Relaxed structures: AlP0.25Sb0.75/GaSb on GaSb(001)

Each layer is strained to the substrate's lattice, and an alloy is one quasirandom cell.

A superlattice of the two layers (Al24Ga24P6Sb42), relaxed in r2SCAN:
96
Lattice="8.6394 0 0 0 8.6394 0 0 0 35.8925" pbc="T T T"
Al 0.011 4.33 0.605
Al 4.306 4.288 0.681
Al 4.14 0.036 0.818
Al 0.161 8.637 0.756
P 2.116 0.029 2.201
Sb 6.503 0.019 2.151
Sb 2.124 4.309 2.19
Sb 6.514 4.294 2.169
Al 2.137 6.638 3.548
Al 2.011 2.023 3.625
Al 6.651 2.142 3.733
Al 6.487 6.487 3.658
Sb 4.307 2.137 5.039
P 0.033 2.126 5.07
Sb 4.286 6.503 5.138
Sb 0.023 6.496 5.16
Al 0.002 0.187 6.52
Al 0.024 4.117 6.489
Al 4.322 0.051 6.644
Al 4.301 4.269 6.607
Sb 2.131 0.089 8.114
Sb 6.512 0.086 8.118
Sb 2.131 4.223 8.11
Sb 6.509 4.23 8.114
Al 2.136 6.475 9.494
Al 6.504 6.495 9.538
Al 6.478 2.133 9.809
Al 2.158 2.156 9.783
P 0.027 2.13 11.033
P 4.288 2.13 11.039
Sb 4.295 6.498 11.05
Sb 0.025 6.499 11.06
Al 0.016 4.144 12.344
Al 4.304 4.126 12.378
Al 0.138 0.169 12.453
Al 4.168 0.189 12.484
P 2.129 0.115 13.852
Sb 6.494 0.088 13.861
Sb 6.501 4.223 13.881
Sb 2.14 4.264 13.903
Al 2.147 6.677 15.141
Al 6.482 6.487 15.271
Al 2.019 2.022 15.377
Al 6.65 2.14 15.523
Sb 0.033 6.51 16.75
P 0.048 2.119 16.811
Sb 4.298 2.126 16.817
Sb 4.28 6.521 16.752
Ga 0.05 4.18 18.145
Ga 0.007 0.129 18.208
Ga 4.274 4.329 18.261
Ga 4.321 8.634 18.343
Sb 6.508 4.302 19.697
Sb 2.13 0.016 19.798
Sb 6.516 0.021 19.788
Sb 2.131 4.298 19.785
Ga 2.158 2.159 21.331
Ga 6.484 2.185 21.296
Ga 2.115 6.475 21.292
Ga 6.524 6.458 21.256
Sb 4.329 2.168 22.831
Sb 8.633 2.169 22.842
Sb 4.327 6.474 22.769
Sb 8.631 6.472 22.851
Ga 4.321 4.335 24.34
Ga 4.324 8.627 24.332
Ga 8.635 0.004 24.363
Ga 0 4.318 24.375
Sb 2.168 4.324 25.882
Sb 6.473 4.324 25.882
Sb 2.167 8.637 25.881
Sb 6.473 8.637 25.881
Ga 2.165 2.166 27.414
Ga 6.476 2.162 27.405
Ga 2.161 6.476 27.417
Ga 6.478 6.479 27.408
Sb 4.327 2.169 28.94
Sb 8.633 2.168 28.941
Sb 4.327 6.473 28.939
Sb 8.632 6.474 28.94
Ga 4.321 0.001 30.447
Ga 4.339 4.322 30.482
Ga 8.619 4.325 30.49
Ga 8.637 8.637 30.46
Sb 2.165 4.326 31.979
Sb 2.168 8.636 31.968
Sb 6.471 8.637 31.982
Sb 6.472 4.325 32.065
Ga 2.159 2.159 33.481
Ga 2.182 6.484 33.501
Ga 6.473 2.117 33.554
Ga 6.457 6.527 33.573
Sb 0.032 2.123 35.039
Sb 0.034 6.524 35.031
Sb 4.279 2.123 35.054
Sb 4.283 6.517 35.117
